Relaxed structures from a DFT study of C substituting for Si at the Σ5 (210)[001] symmetric tilt grain boundary in fluorite NiSi2

They can include metastable forms and reference structures, such as a clean host or a free molecule. Learned potentials proposed many of the starting structures, and made any amorphous part.

A periodic cell (CNi84Si167), relaxed in r2SCAN with the first 42 atoms held:
252
Lattice="10.7722 0 0 5.3861 12.0437 0 0 0 25.7388" pbc="T T T"
Si 12.147 4.046 0.102
Si 4.014 4.057 0.12
Ni 2.696 5.966 0.09
Si 9.455 10.068 0.102
Si 12.093 10.079 0.12
Ni 10.775 11.988 0.09
Si 9.263 4.115 0.163
Si 6.57 10.136 0.163
Si 6.797 3.93 0.279
Si 14.876 9.952 0.279
Ni 10.621 0.058 0.409
Ni 7.928 6.08 0.409
Si 1.195 1.73 1.262
Si 4.316 1.717 1.298
Si 9.155 1.817 1.287
Si 12.395 7.739 1.298
Si 6.462 7.84 1.287
Si 9.274 7.751 1.262
Ni 6.696 1.787 1.36
Ni 4.003 7.809 1.36
Ni 10.716 3.628 1.915
Ni 8.023 9.65 1.915
Ni 5.268 3.761 1.99
Ni 13.347 9.783 1.99
Si 3.988 5.501 23.761
Si 6.817 5.533 23.784
Si 9.336 5.643 23.813
Si 12.13 5.596 23.805
Si 12.068 11.523 23.761
Si 9.437 11.618 23.805
Si 14.896 11.555 23.784
Si 6.643 11.665 23.813
Ni 5.478 3.757 24.126
Ni 10.667 3.772 24.136
Ni 7.974 9.794 24.136
Ni 13.557 9.779 24.126
Si 9.615 1.795 24.716
Si 6.922 7.817 24.716
Si 6.573 1.77 24.83
Si 3.88 7.792 24.83
Si 2.765 2.062 25.245
Si 10.844 8.084 25.245
Si 12.137 5.447 2.307
Si 3.982 5.641 2.294
Si 9.447 11.469 2.313
Si 12.071 11.668 2.298
Si 6.72 5.473 2.427
Si 9.371 5.475 2.357
Si 6.678 11.497 2.362
Si 14.8 11.498 2.425
Ni 2.696 1.213 3.016
Ni 10.777 7.236 3.01
Ni 8.165 1.226 3.231
Ni 5.456 7.24 3.221
Si 6.719 2.999 3.595
Si 9.422 9.037 3.649
Si 14.792 9.019 3.602
Si 4.005 3.035 3.691
Si 12.11 3.012 3.668
Si 6.753 9.044 3.735
Si 12.085 9.055 3.694
Si 9.466 3.02 3.759
Ni 2.651 4.874 4.147
Ni 8.107 4.846 4.199
Ni 5.404 10.866 4.2
Ni 10.744 10.897 4.155
Si 1.385 0.589 4.843
Si 4.024 0.613 4.831
Si 9.459 6.62 4.834
Si 12.097 6.639 4.832
Si 6.742 0.591 4.887
Si 9.475 0.594 4.926
Si 4.026 6.611 4.875
Si 6.769 6.606 4.904
Ni 5.382 2.394 5.469
Ni 8.133 8.415 5.5
Ni 13.447 8.412 5.488
Ni 10.857 2.381 5.555
Si 4.018 4.226 5.991
Si 6.74 4.195 5.994
Si 9.45 4.206 6.018
Si 12.148 4.242 6.016
Si 6.755 10.236 6.014
Si 14.811 10.219 5.996
Si 9.454 10.252 6.006
Si 12.114 10.252 6.004
Ni 10.782 6.002 6.629
Ni 8.101 12.026 6.649
Ni 5.377 5.977 6.668
Ni 13.486 12.01 6.696
Si 6.73 7.776 7.242
Si 1.421 1.774 7.345
Si 4.087 1.772 7.263
Si 6.737 1.763 7.274
Si 9.477 1.758 7.306
Si 4.034 7.792 7.277
Si 9.449 7.783 7.268
Si 12.133 7.778 7.301
Ni 2.709 3.621 7.78
Ni 8.095 3.577 7.756
Ni 5.394 9.616 7.758
Ni 10.785 9.62 7.778
Si 9.439 5.378 8.425
Si 6.752 11.379 8.439
Si 9.429 11.393 8.444
Si 6.721 5.327 8.461
Si 4.062 5.361 8.499
Si 12.098 5.367 8.472
Si 12.146 11.378 8.498
Si 14.847 11.403 8.487
Ni 8.056 7.141 9.02
Ni 5.391 1.129 9.076
Ni 10.876 1.178 9.107
Ni 13.489 7.158 9.081
C 1.722 2.547 9.173
Si 6.734 8.952 9.542
Si 6.784 2.943 9.633
Si 4.017 2.973 9.594
Si 9.496 2.986 9.564
Si 4.072 8.974 9.643
Si 9.404 8.989 9.559
Si 12.123 9.005 9.643
Ni 5.412 4.707 10.255
Ni 10.699 4.898 10.256
Ni 8.066 10.772 10.252
Ni 13.507 10.761 10.259
Si 6.696 0.436 10.931
Si 9.486 0.43 10.9
Si 4.045 0.53 10.855
Si 4.014 6.437 10.935
Si 6.797 6.406 10.932
Si 9.281 6.556 10.948
Si 12.164 6.559 10.881
Ni 2.397 2.295 10.988
Si 1.162 0.397 11.059
Ni 8.169 2.255 11.268
Ni 5.471 8.257 11.274
Ni 10.677 8.309 11.258
Si 9.238 4.235 11.833
Si 12.182 4.262 11.908
Si 6.556 10.191 11.877
Si 9.57 10.283 11.959
Si 5.287 3.933 12.342
Si 13.381 9.999 12.37
Si 3.936 1.995 12.83
Ni 13.445 6.066 12.942
Ni 5.315 0.096 12.955
Si 9.565 1.899 13.035
Si 6.692 1.969 12.963
Si 6.879 7.907 13.043
Si 3.987 7.997 12.971
Si 12.144 7.988 12.982
Si 1.261 2.095 13.055
Si 9.335 8.099 13.139
Ni 8.2 5.938 13.298
Ni 5.546 11.977 13.333
Si 9.693 4.189 14.142
Si 3.744 4.304 14.141
Si 6.846 4.265 14.119
Si 11.813 10.339 14.144
Si 14.95 10.305 14.135
Ni 12.142 4.232 14.198
Si 6.989 10.205 14.179
Ni 9.451 10.249 14.224
Ni 2.787 2.246 14.773
Ni 8.124 2.388 14.785
Ni 10.879 8.275 14.844
Ni 5.423 8.404 14.789
Si 4.073 0.385 15.136
Si 12.162 6.393 15.142
Si 9.473 0.545 15.227
Si 6.685 0.581 15.16
Si 4.002 6.587 15.169
Si 6.766 6.554 15.228
Si 1.359 0.543 15.296
Si 9.428 6.558 15.283
Ni 5.358 4.796 15.872
Ni 13.438 10.835 15.873
Ni 10.696 4.794 16.077
Ni 8.008 10.815 16.095
Si 1.359 3.015 16.424
Si 4.046 2.967 16.508
Si 6.726 3.006 16.51
Si 9.44 9.037 16.462
Si 14.801 9.034 16.514
Si 9.393 2.998 16.598
Si 6.698 9.017 16.604
Si 12.136 9.009 16.551
Ni 5.407 1.151 17.004
Ni 13.489 7.17 17.005
Ni 10.747 1.176 17.066
Ni 8.049 7.192 17.06
Si 4.044 5.405 17.689
Si 6.684 5.422 17.692
Si 12.116 5.432 17.733
Si 12.123 11.432 17.694
Si 9.428 11.457 17.741
Si 14.764 11.453 17.695
Si 9.385 5.435 17.762
Si 6.691 11.46 17.77
Ni 2.696 3.621 18.32
Ni 8.011 3.635 18.363
Ni 5.314 9.66 18.365
Ni 10.777 9.652 18.352
Si 4.047 1.799 18.843
Si 12.128 7.819 18.849
Si 1.332 1.829 18.859
Si 6.693 1.793 18.859
Si 9.397 1.817 18.872
Si 4.002 7.813 18.86
Si 6.7 7.837 18.872
Si 9.41 7.849 18.859
Ni 8.052 0.027 19.503
Ni 2.69 0.053 19.538
Ni 5.359 6.045 19.499
Ni 10.769 6.071 19.533
Si 4.012 4.244 20.139
Si 6.699 4.262 20.134
Si 9.403 4.283 20.112
Si 12.116 4.261 20.129
Si 6.711 10.306 20.113
Si 9.421 10.287 20.143
Si 14.776 10.286 20.136
Si 12.094 10.271 20.156
Ni 5.365 2.418 20.635
Ni 10.742 2.45 20.623
Ni 13.447 8.438 20.637
Ni 8.047 8.469 20.622
Si 6.722 0.642 21.305
Si 1.346 0.699 21.331
Si 9.396 0.659 21.293
Si 4.031 6.662 21.303
Si 6.701 6.678 21.292
Si 9.425 6.718 21.33
Si 4.002 0.673 21.364
Si 12.08 6.693 21.363
Ni 2.676 4.898 21.937
Ni 8.068 4.923 21.898
Ni 5.376 10.947 21.899
Ni 10.754 10.923 21.947
Si 6.738 3.055 22.421
Si 9.395 3.098 22.409
Si 6.701 9.119 22.409
Si 14.819 9.076 22.422
Si 4.04 3.049 22.506
Si 12.076 3.085 22.503
Si 9.382 9.106 22.504
Si 12.119 9.071 22.508
Ni 2.653 1.309 23.134
Ni 8.068 1.268 23.108
Ni 5.376 7.289 23.109
Ni 10.732 7.331 23.133

A slab (CNi84Si167), relaxed in r2SCAN with the first 42 atoms held:
252
Lattice="10.7722 0 0 5.3861 12.0437 0 0 0 38.74" pbc="T T F"
Si 4.012 5.509 17.195
Si 6.872 5.541 17.186
Si 9.374 5.605 17.165
Si 12.158 5.59 17.237
Si 12.091 11.531 17.195
Si 6.681 11.626 17.165
Si 9.465 11.612 17.237
Si 14.951 11.562 17.186
Ni 5.518 3.776 17.561
Ni 10.69 3.77 17.592
Ni 7.997 9.792 17.592
Ni 13.597 9.798 17.561
Si 9.658 1.778 18.172
Si 6.965 7.8 18.172
Si 6.601 1.78 18.279
Si 3.908 7.803 18.279
Si 2.777 2.06 18.673
Si 10.856 8.082 18.673
Si 12.164 4.05 19.293
Si 4.039 4.059 19.288
Ni 2.717 5.968 19.281
Si 9.471 10.072 19.293
Si 12.118 10.081 19.288
Ni 10.796 11.989 19.281
Si 9.286 4.133 19.361
Si 6.593 10.155 19.361
Si 6.804 3.947 19.474
Si 14.883 9.969 19.474
Ni 10.624 0.05 19.753
Ni 7.931 6.073 19.753
Si 1.223 1.742 20.458
Si 4.324 1.721 20.476
Ni 6.716 1.801 20.549
Si 9.167 1.834 20.487
Si 12.403 7.743 20.476
Ni 4.023 7.823 20.549
Si 9.302 7.764 20.458
Si 6.474 7.856 20.487
Ni 10.736 3.636 21.116
Ni 8.043 9.658 21.116
Ni 5.267 3.76 21.173
Ni 13.346 9.782 21.173
Si 9.394 1.715 6.45
Si 9.064 7.972 6.718
Si 0.957 2.14 6.795
C 8.262 9.555 7.019
Ni 16.118 12.033 7.133
Ni 8.21 5.808 7.161
Si 9.78 4.045 7.432
Si 14.683 10.189 7.54
Si 4.053 4.191 7.644
Si 6.568 4.197 7.553
Si 12.202 10.115 7.623
Si 6.661 10.19 7.581
Ni 12.234 4.176 7.718
Ni 9.809 10.35 7.725
Ni 7.968 2.359 8.144
Ni 2.83 2.266 8.194
Ni 10.936 8.257 8.222
Ni 5.258 8.398 8.233
Si 4.113 0.45 8.613
Si 6.653 0.477 8.603
Si 12.201 6.405 8.605
Si 3.987 6.517 8.585
Si 6.694 6.586 8.642
Si 1.437 0.516 8.736
Si 9.353 0.58 8.772
Si 9.486 6.584 8.814
Ni 5.363 4.816 9.518
Ni 10.735 4.773 9.502
Ni 8.097 10.78 9.456
Ni 13.458 10.859 9.509
Si 1.4 3.018 9.854
Si 6.717 3.013 9.913
Si 9.389 2.964 9.873
Si 6.718 8.993 9.888
Si 9.512 9.026 9.869
Si 4.065 2.975 9.951
Si 12.17 8.992 9.959
Si 14.78 9.039 9.954
Ni 5.41 1.173 10.526
Ni 10.809 1.19 10.527
Ni 8.079 7.243 10.543
Ni 13.492 7.177 10.529
Si 6.75 5.448 11.147
Si 6.753 11.432 11.139
Si 9.457 11.442 11.143
Si 4.041 5.425 11.196
Si 9.413 5.438 11.166
Si 12.138 5.419 11.156
Si 12.114 11.46 11.188
Si 14.839 11.461 11.174
Ni 8.089 3.617 11.739
Ni 2.708 3.615 11.789
Ni 5.395 9.639 11.75
Ni 10.801 9.642 11.794
Si 1.354 1.826 12.314
Si 4.062 1.802 12.304
Si 6.745 1.809 12.294
Si 9.449 1.824 12.303
Si 4.055 7.819 12.305
Si 6.75 7.85 12.319
Si 12.146 7.821 12.309
Si 9.431 7.861 12.321
Ni 2.714 0.031 12.943
Ni 8.093 0.04 12.967
Ni 5.41 6.057 12.974
Ni 10.787 6.063 12.957
Si 6.742 4.247 13.517
Si 9.448 4.259 13.515
Si 6.758 10.282 13.516
Si 14.818 10.276 13.525
Si 4.055 4.248 13.575
Si 12.128 4.255 13.568
Si 9.444 10.277 13.575
Si 12.135 10.273 13.582
Ni 5.41 2.421 14.079
Ni 10.772 2.446 14.095
Ni 13.494 8.445 14.081
Ni 8.081 8.474 14.104
Si 1.377 0.687 14.739
Si 9.425 0.663 14.742
Si 6.737 6.686 14.746
Si 6.758 0.648 14.753
Si 4.037 0.671 14.77
Si 4.07 6.669 14.755
Si 9.454 6.712 14.75
Si 12.115 6.695 14.775
Ni 8.097 4.902 15.275
Ni 5.404 10.926 15.275
Ni 2.703 4.9 15.366
Ni 10.784 10.924 15.374
Si 4.079 3.055 15.94
Si 6.771 3.056 15.856
Si 9.421 3.095 15.856
Si 12.103 3.087 15.95
Si 4.081 9.078 15.859
Si 6.727 9.12 15.859
Si 12.16 9.077 15.942
Si 9.414 9.112 15.956
Ni 2.687 1.305 16.549
Ni 8.097 1.273 16.565
Ni 5.403 7.295 16.567
Ni 10.767 7.328 16.555
Si 12.157 5.449 21.507
Si 4.002 5.648 21.488
Si 9.464 11.47 21.507
Si 12.081 11.669 21.487
Si 9.384 5.472 21.585
Si 6.691 11.493 21.585
Si 6.712 5.464 21.666
Si 14.791 11.485 21.666
Ni 2.716 1.215 22.196
Ni 10.795 7.237 22.196
Ni 8.157 1.229 22.425
Ni 5.464 7.251 22.425
Si 1.356 3.011 22.842
Si 6.722 3.005 22.783
Si 9.435 9.033 22.842
Si 14.801 9.027 22.783
Si 4.016 3.033 22.877
Si 9.463 3.027 22.933
Si 6.77 9.049 22.934
Si 12.095 9.055 22.877
Ni 8.104 4.832 23.442
Ni 2.672 4.867 23.364
Ni 5.411 10.854 23.442
Ni 10.751 10.889 23.364
Si 1.389 0.596 24.016
Si 4.038 0.62 24.006
Si 9.468 6.618 24.016
Si 12.117 6.642 24.006
Si 6.736 0.591 24.078
Si 9.473 0.592 24.109
Si 4.043 6.613 24.079
Si 6.78 6.613 24.11
Ni 5.386 2.395 24.643
Ni 13.466 8.417 24.643
Ni 10.85 2.389 24.69
Ni 8.157 8.411 24.691
Si 4.048 4.213 25.195
Si 6.739 4.181 25.232
Si 9.46 4.192 25.241
Si 12.16 4.219 25.221
Si 6.767 10.213 25.241
Si 9.467 10.241 25.221
Si 12.127 10.235 25.195
Si 14.818 10.203 25.232
Ni 10.802 6.005 25.79
Ni 8.109 12.026 25.789
Ni 5.392 5.979 25.869
Ni 13.471 12.001 25.869
Si 4.072 1.77 26.445
Si 12.151 7.791 26.446
Si 1.394 1.758 26.468
Si 6.736 1.777 26.458
Si 9.443 1.757 26.452
Si 4.043 7.799 26.458
Si 6.75 7.778 26.452
Si 9.473 7.779 26.468
Ni 2.745 3.577 27.004
Ni 8.095 3.551 27.009
Ni 5.402 9.573 27.009
Ni 10.825 9.599 27.004
Si 9.423 5.381 27.587
Si 12.162 5.386 27.581
Si 6.73 11.403 27.587
Si 9.469 11.408 27.581
Si 6.748 5.34 27.678
Si 4.068 5.363 27.678
Si 12.147 11.385 27.678
Si 14.827 11.362 27.678
Ni 10.784 1.121 28.191
Ni 5.408 1.159 28.22
Ni 8.091 7.143 28.191
Ni 13.487 7.181 28.22
Si 1.336 2.937 28.802
Si 9.415 8.959 28.802
Si 4.05 2.944 28.889
Si 9.45 2.913 28.853
Si 6.757 8.935 28.853
Si 12.129 8.966 28.889
Si 6.77 2.967 28.96
Si 4.077 8.989 28.96
Ni 10.787 4.752 29.221
Ni 8.094 10.774 29.221
Ni 5.401 4.743 29.411
Ni 13.48 10.765 29.411
Si 3.984 0.49 29.996
Si 6.824 0.53 30.021
Si 12.063 6.512 29.996
Si 4.131 6.551 30.021
Si 9.497 0.491 30.105
Si 6.804 6.513 30.105
Si 1.237 0.383 30.211
Si 9.317 6.404 30.212
Ni 2.58 2.254 30.549
Ni 10.659 8.275 30.549
Ni 8.192 2.323 30.627
Ni 5.499 8.345 30.627
Si 9.595 4.1 31.179
Si 12.042 4.115 31.161
Si 6.902 10.122 31.179
Si 9.349 10.136 31.161
Si 4.047 4.04 31.254
Si 12.126 10.062 31.254
Ni 2.699 5.904 31.626
Ni 10.778 11.925 31.626
Si 6.527 1.872 32.074
Si 3.833 7.895 32.074
Si 4.154 1.775 32.237
Si 12.233 7.796 32.237

A slab (CNi84Si167), relaxed in r2SCAN with the first 42 atoms held:
252
Lattice="10.7722 0 0 5.3861 12.0437 0 0 0 38.74" pbc="T T F"
Si 4.012 5.509 17.195
Si 6.872 5.541 17.186
Si 9.374 5.605 17.165
Si 12.158 5.59 17.237
Si 12.091 11.531 17.195
Si 6.681 11.626 17.165
Si 9.465 11.612 17.237
Si 14.951 11.562 17.186
Ni 5.518 3.776 17.561
Ni 10.69 3.77 17.592
Ni 7.997 9.792 17.592
Ni 13.597 9.798 17.561
Si 9.658 1.778 18.172
Si 6.965 7.8 18.172
Si 6.601 1.78 18.279
Si 3.908 7.803 18.279
Si 2.777 2.06 18.673
Si 10.856 8.082 18.673
Si 12.164 4.05 19.293
Si 4.039 4.059 19.288
Ni 2.717 5.968 19.281
Si 9.471 10.072 19.293
Si 12.118 10.081 19.288
Ni 10.796 11.989 19.281
Si 9.286 4.133 19.361
Si 6.593 10.155 19.361
Si 6.804 3.947 19.474
Si 14.883 9.969 19.474
Ni 10.624 0.05 19.753
Ni 7.931 6.073 19.753
Si 1.223 1.742 20.458
Si 4.324 1.721 20.476
Ni 6.716 1.801 20.549
Si 9.167 1.834 20.487
Si 12.403 7.743 20.476
Ni 4.023 7.823 20.549
Si 9.302 7.764 20.458
Si 6.474 7.856 20.487
Ni 10.736 3.636 21.116
Ni 8.043 9.658 21.116
Ni 5.267 3.76 21.173
Ni 13.346 9.782 21.173
Si 9.517 1.738 6.508
Si 6.824 7.76 6.507
Si 1.121 2.016 6.763
Si 9.199 8.039 6.764
Ni 8.138 5.953 7.137
Ni 5.445 11.975 7.137
Si 9.698 4.136 7.478
Si 6.623 4.196 7.548
Si 7.005 10.157 7.478
Si 14.702 10.217 7.548
Si 4.1 4.178 7.63
Si 12.179 10.199 7.63
Ni 12.172 4.109 7.698
Ni 9.481 10.132 7.698
Ni 8.036 2.37 8.143
Ni 5.343 8.392 8.142
Ni 2.887 2.253 8.202
Ni 10.966 8.275 8.202
Si 4.14 0.369 8.55
Si 12.219 6.391 8.549
Si 6.697 0.511 8.59
Si 4.003 6.533 8.589
Si 1.441 0.541 8.798
Si 9.408 0.557 8.765
Si 6.715 6.579 8.765
Si 9.521 6.563 8.798
Ni 5.394 4.839 9.513
Ni 10.762 4.782 9.516
Ni 8.069 10.803 9.515
Ni 13.472 10.861 9.513
Si 1.409 3.006 9.841
Si 9.488 9.028 9.841
Si 6.737 3.007 9.899
Si 9.412 2.984 9.894
Si 4.044 9.028 9.899
Si 6.719 9.006 9.894
Si 4.093 2.991 9.952
Si 12.172 9.013 9.952
Ni 5.423 1.168 10.507
Ni 13.502 7.19 10.506
Ni 10.792 1.21 10.558
Ni 8.099 7.232 10.558
Si 4.044 5.434 11.185
Si 6.761 5.442 11.184
Si 9.428 5.427 11.175
Si 12.16 5.429 11.155
Si 6.735 11.448 11.174
Si 9.467 11.451 11.154
Si 12.123 11.456 11.185
Si 14.84 11.464 11.184
Ni 8.085 3.612 11.747
Ni 5.392 9.634 11.747
Ni 2.723 3.621 11.785
Ni 10.802 9.643 11.784
Si 1.362 1.839 12.322
Si 4.071 1.802 12.291
Si 6.748 1.8 12.296
Si 9.443 1.827 12.323
Si 4.055 7.822 12.296
Si 6.75 7.848 12.322
Si 12.151 7.824 12.29
Si 9.441 7.861 12.322
Ni 2.72 0.042 12.957
Ni 8.092 0.036 12.978
Ni 5.399 6.058 12.978
Ni 10.799 6.064 12.957
Si 6.737 4.248 13.523
Si 9.454 4.26 13.517
Si 6.761 10.282 13.517
Si 14.816 10.27 13.523
Si 4.057 4.247 13.581
Si 12.136 4.255 13.565
Si 9.443 10.277 13.565
Si 12.136 10.269 13.581
Ni 5.41 2.419 14.076
Ni 10.777 2.451 14.102
Ni 13.489 8.44 14.076
Ni 8.084 8.473 14.102
Si 1.378 0.691 14.746
Si 9.43 0.666 14.745
Si 6.737 6.688 14.745
Si 9.458 6.713 14.747
Si 6.757 0.647 14.755
Si 4.039 0.672 14.777
Si 4.064 6.668 14.756
Si 12.119 6.694 14.778
Ni 8.098 4.904 15.271
Ni 5.404 10.925 15.271
Ni 2.702 4.897 15.37
Ni 10.781 10.919 15.37
Si 4.079 3.054 15.94
Si 6.773 3.056 15.857
Si 9.422 3.098 15.859
Si 4.08 9.077 15.856
Si 6.729 9.12 15.859
Si 12.159 9.075 15.94
Si 12.105 3.087 15.955
Si 9.412 9.109 15.955
Ni 2.688 1.305 16.554
Ni 8.096 1.273 16.565
Ni 5.403 7.295 16.566
Ni 10.767 7.327 16.555
Si 12.16 5.446 21.514
Si 3.999 5.647 21.488
Si 9.458 11.474 21.507
Si 12.082 11.67 21.485
Si 9.379 5.468 21.588
Si 6.694 11.497 21.58
Si 6.714 5.462 21.668
Si 14.79 11.486 21.662
Ni 2.715 1.225 22.194
Ni 10.793 7.23 22.201
Ni 8.159 1.231 22.422
Ni 5.463 7.244 22.436
Si 1.352 3.018 22.849
Si 6.72 3.003 22.788
Si 9.435 9.028 22.842
Si 14.803 9.029 22.769
Si 4.019 3.036 22.886
Si 9.462 3.029 22.937
Si 6.772 9.044 22.931
Si 12.087 9.055 22.864
Ni 8.102 4.827 23.445
Ni 2.673 4.868 23.38
Ni 5.416 10.858 23.427
Ni 10.75 10.893 23.353
Si 1.383 0.606 24.01
Si 4.039 0.624 23.999
Si 9.468 6.606 24.026
Si 12.107 6.636 24.022
Si 6.737 0.592 24.072
Si 9.477 0.597 24.104
Si 4.049 6.608 24.096
Si 6.776 6.6 24.126
Ni 13.458 8.427 24.614
Ni 5.391 2.391 24.658
Ni 10.84 2.4 24.7
Ni 8.162 8.401 24.686
Si 4.05 4.212 25.213
Si 6.743 4.18 25.244
Si 12.163 4.219 25.246
Si 6.775 10.211 25.219
Si 9.462 10.242 25.2
Si 12.125 10.241 25.186
Si 14.819 10.205 25.205
Si 9.439 4.194 25.268
Ni 10.794 5.988 25.819
Ni 8.108 12.029 25.772
Ni 5.401 5.96 25.916
Ni 13.481 12.006 25.858
Si 4.04 7.798 26.408
Si 12.133 7.792 26.408
Si 1.397 1.766 26.466
Si 4.075 1.759 26.455
Si 6.739 1.77 26.472
Si 9.434 1.775 26.462
Si 6.765 7.77 26.456
Si 9.459 7.765 26.479
Ni 2.753 3.57 27.022
Ni 5.415 9.567 26.971
Ni 10.807 9.605 26.985
Ni 8.072 3.571 27.05
Si 6.719 11.418 27.548
Si 12.149 5.368 27.629
Si 9.448 11.411 27.57
Si 14.851 11.374 27.648
Si 4.062 5.35 27.724
Si 9.441 5.375 27.65
Si 12.157 11.375 27.657
Si 6.714 5.343 27.775
Ni 13.468 7.181 28.142
Ni 5.415 1.133 28.239
Ni 10.797 1.143 28.188
Ni 8.086 7.145 28.228
Si 1.387 2.903 28.848
Si 4.076 8.975 28.834
Si 9.366 9.015 28.76
Si 4.04 2.93 28.905
Si 9.432 2.903 28.883
Si 12.113 8.95 28.86
Si 6.738 8.96 28.855
Si 6.743 2.956 28.974
Ni 8.044 10.827 29.217
Ni 10.815 4.721 29.318
Ni 13.521 10.741 29.358
Ni 5.361 4.74 29.559
Si 4.041 0.431 30.007
Si 12.023 6.606 30.05
Si 4.104 6.659 29.977
Si 6.81 0.421 30.06
Si 9.507 0.492 30.069
Si 6.782 6.592 30.139
Si 1.23 0.443 30.246
Si 9.303 6.406 30.294
Ni 10.573 8.32 30.467
Ni 8.134 2.254 30.626
Ni 5.406 8.415 30.599
Ni 2.689 2.253 30.662
Ni 3.132 4.775 31.13
Si 9.249 10.082 31.148
Si 11.876 3.849 31.234
Si 9.481 4.076 31.215
C 13.46 6.673 31.238
Si 12.219 9.91 31.194
Si 6.833 10.174 31.178
Si 4.843 3.432 31.431
Ni 10.8 11.714 31.664
Si 14.124 8.31 31.791
Si 6.48 1.742 32.163
Si 4.049 1.334 32.355
